Relaxed surfaces of Zr2YN3 (P-3m1)

Miller indices refer to the conventional cell with roughly a = 3.3 Å, c = 8.1 Å. A slab's termination, or an adsorbate's site, needn't be the most stable one. Unless it was free, the lattice is the bulk crystal's, which may come from another functional.

A (10-12) slab (15 N, 5 Y and 10 Zr atoms), relaxed in r2SCAN:
30
Lattice="3.2974 0 0 0 9.9398 0 0 0 24.786" pbc="T T F"
N 1.649 1.704 7.723
N 1.649 4.882 7.679
Y 0 6.694 7.679
Zr 0 3.295 7.839
N 1.649 8.439 7.751
Zr 0 0.089 7.91
N 0 3.288 9.966
N 0 6.78 10.046
N 0 0.045 10.063
Zr 1.649 1.647 10.074
Y 1.649 5.061 10.071
Zr 1.649 8.373 10.085
Zr 0 0.029 12.333
N 1.649 1.623 12.362
Y 0 3.377 12.393
N 1.649 5.13 12.424
N 1.649 8.346 12.393
Zr 0 6.725 12.453
Y 1.649 1.692 14.715
Zr 1.649 5.106 14.712
N 0 6.708 14.723
Zr 1.649 8.32 14.701
N 0 9.913 14.74
N 0 3.465 14.82
Zr 0 3.458 16.947
Zr 0 6.664 16.876
N 1.649 8.254 17.035
Y 0 0.059 17.107
N 1.649 1.871 17.107
N 1.649 5.049 17.063

A (10-13) slab (36 N, 12 Y and 24 Zr atoms), relaxed in r2SCAN:
72
Lattice="6.5948 0 0 1.6487 11.8141 0 0 0 27.0983" pbc="T T F"
Y 6.587 0.416 7.598
N 5.045 1.884 8.141
N 1.547 1.873 8.15
Zr 3.296 3.186 8.487
Zr 6.596 3.393 8.581
N 1.672 4.887 8.679
N 4.923 4.886 8.695
Zr 3.294 6.389 9.083
Zr 6.602 6.457 9.1
N 4.952 7.982 9.229
N 1.639 7.95 9.27
Y 3.303 9.706 9.496
Y 6.582 9.721 9.491
N 1.651 11.474 9.856
N 4.943 11.407 10.067
Zr 1.687 1.151 10.264
Zr 4.913 1.152 10.284
N 3.3 2.788 10.589
N 6.596 2.796 10.63
Zr 1.654 4.382 10.967
Zr 4.941 4.382 10.973
N 3.3 5.991 11.17
N 6.591 5.998 11.18
Y 1.651 7.722 11.617
Y 4.944 7.719 11.614
N 3.293 9.409 11.918
N 6.599 9.411 11.923
Zr 1.65 10.978 12.202
Zr 4.943 10.949 12.264
N 1.643 0.707 12.579
N 4.949 0.715 12.57
Zr 3.29 2.289 12.827
Zr 6.601 2.323 12.844
N 1.65 3.871 13.171
N 4.946 3.876 13.169
Y 3.297 5.594 13.542
Y 6.595 5.61 13.557
N 1.648 7.333 13.927
N 4.946 7.328 13.929
Zr 3.291 8.881 14.254
Zr 6.602 8.915 14.271
N 1.654 10.497 14.519
N 4.944 10.489 14.528
Zr 4.949 0.255 14.835
Zr 1.648 0.226 14.897
N 3.293 1.793 15.175
N 6.6 1.795 15.18
Y 1.646 3.482 15.482
Y 4.949 3.485 15.485
N 3.302 5.205 15.918
N 6.592 5.213 15.928
Zr 1.644 6.822 16.131
Zr 4.951 6.822 16.125
N 3.296 8.408 16.469
N 6.592 8.416 16.509
Zr 1.611 10.053 16.834
Zr 4.979 10.052 16.815
N 6.598 11.61 17.031
N 3.295 11.544 17.242
Y 3.31 1.482 17.607
Y 6.589 1.498 17.603
N 1.658 3.254 17.828
N 4.94 3.222 17.87
Zr 3.291 4.746 17.998
Zr 6.598 4.814 18.015
N 1.625 6.317 18.419
N 4.97 6.317 18.404
Zr 3.297 7.811 18.518
Zr 6.596 8.018 18.611
N 1.751 9.331 18.948
N 4.847 9.32 18.957
Y 3.306 10.788 19.5

A (10-11) slab (30 N, 10 Y and 20 Zr atoms), relaxed in r2SCAN:
60
Lattice="6.5948 0 0 1.6487 8.6218 0 0 0 28.7723" pbc="T T F"
Y 1.655 8.188 7.51
N 3.172 6.732 8.136
N 6.723 6.738 8.137
Zr 4.956 5.438 8.64
Zr 1.645 5.29 8.74
N 3.327 3.815 9.042
N 6.556 3.854 9.051
Zr 1.666 2.312 9.586
Zr 4.928 2.359 9.558
N 6.599 0.709 9.66
N 3.295 0.841 10.002
Y 3.326 7.751 10.259
Y 6.565 7.762 10.255
N 1.645 5.973 10.75
N 4.949 5.999 10.692
Zr 3.302 4.43 11.29
Zr 6.59 4.432 11.286
N 1.65 2.884 11.689
N 4.944 2.883 11.678
Zr 3.298 1.348 12.181
Zr 6.594 1.343 12.153
N 3.301 8.446 12.618
N 6.59 8.449 12.62
Y 1.648 6.737 13.016
Y 4.946 6.737 13.017
N 3.297 5.047 13.495
N 6.594 5.047 13.485
Zr 1.65 3.505 13.905
Zr 4.944 3.504 13.905
N 3.298 1.945 14.397
N 6.594 1.948 14.375
Zr 1.648 0.387 14.867
Zr 4.949 0.388 14.868
N 1.649 7.467 15.277
N 4.946 7.468 15.288
Y 3.298 5.778 15.757
Y 6.595 5.777 15.755
N 1.645 4.069 16.154
N 4.951 4.066 16.152
Zr 3.298 2.55 16.62
Zr 6.594 2.544 16.591
N 1.647 1.009 17.084
N 4.948 1.01 17.094
Zr 1.644 8.084 17.482
Zr 4.951 8.083 17.486
N 3.301 6.541 18.023
N 6.592 6.515 18.081
Y 1.62 4.763 18.513
Y 4.976 4.753 18.517
N 6.597 3.052 18.77
N 3.293 3.184 19.113
Zr 4.964 1.533 19.214
Zr 1.631 1.581 19.186
N 3.337 0.038 19.721
N 6.565 0.078 19.73
Zr 3.301 7.225 20.032
Zr 6.585 7.077 20.133
N 1.774 5.783 20.636
N 4.818 5.777 20.635
Y 3.291 4.326 21.263

A (10-13) slab (18 N, 6 Y and 12 Zr atoms), relaxed in r2SCAN with the first 14 atoms held:
36
Lattice="3.2974 0 0 1.6487 11.8141 0 0 0 26.684" pbc="T T F"
N 3.297 5.966 11.168
Y 1.649 7.673 11.583
N 3.297 9.379 11.997
Zr 1.649 10.954 12.273
N 1.649 0.73 12.566
Zr 3.297 2.321 12.859
N 1.649 3.896 13.135
Y 3.297 5.602 13.549
N 1.649 7.308 13.964
Zr 3.297 8.883 14.24
N 1.649 10.474 14.532
Zr 1.649 0.25 14.825
N 3.297 1.825 15.101
Y 1.649 3.531 15.516
Y 3.297 0.274 7.617
N 1.649 1.796 8.064
Zr 3.297 3.317 8.536
N 1.649 4.885 8.641
Zr 3.297 6.387 9.063
N 1.649 7.941 9.253
Y 3.298 9.666 9.515
N 1.648 11.445 9.923
Zr 1.649 1.157 10.312
N 3.297 2.78 10.631
Zr 1.649 4.371 10.937
N 3.297 5.219 15.948
Zr 1.649 6.81 16.155
N 3.298 8.425 16.521
Zr 1.649 10.07 16.925
N 3.298 11.621 17.042
Y 3.297 1.467 17.503
N 1.649 3.202 17.883
Zr 3.298 4.765 18.034
N 1.649 6.273 18.418
Zr 3.297 7.986 18.634
N 1.649 9.228 18.838

A (10-11) slab (15 N, 5 Y and 10 Zr atoms), relaxed in r2SCAN with the first 12 atoms held:
30
Lattice="3.2974 0 0 1.6487 8.6218 0 0 0 28.3628" pbc="T T F"
N 1.649 2.892 11.692
Zr 3.297 1.343 12.157
N 3.297 8.437 12.629
Y 1.649 6.73 13.039
N 3.297 5.023 13.448
Zr 1.649 3.495 13.921
N 3.297 1.946 14.386
Zr 1.649 0.397 14.851
N 1.649 7.492 15.324
Y 3.297 5.784 15.733
N 1.649 4.077 16.143
Zr 3.297 2.55 16.616
Y 1.649 8.482 7.603
N 3.297 6.897 8.104
Zr 1.649 5.399 8.702
N 3.297 3.866 9.032
Zr 1.648 2.349 9.49
N 3.298 0.754 9.867
Y 3.297 7.745 10.344
N 1.649 5.98 10.747
Zr 3.297 4.423 11.276
N 1.649 1.008 17.092
Zr 1.649 8.084 17.489
N 3.297 6.545 18.059
Y 1.649 4.793 18.654
N 3.297 3.082 18.804
Zr 1.649 1.576 19.155
N 3.297 0.198 19.688
Zr 3.297 7.134 20.17
N 1.649 5.997 20.526
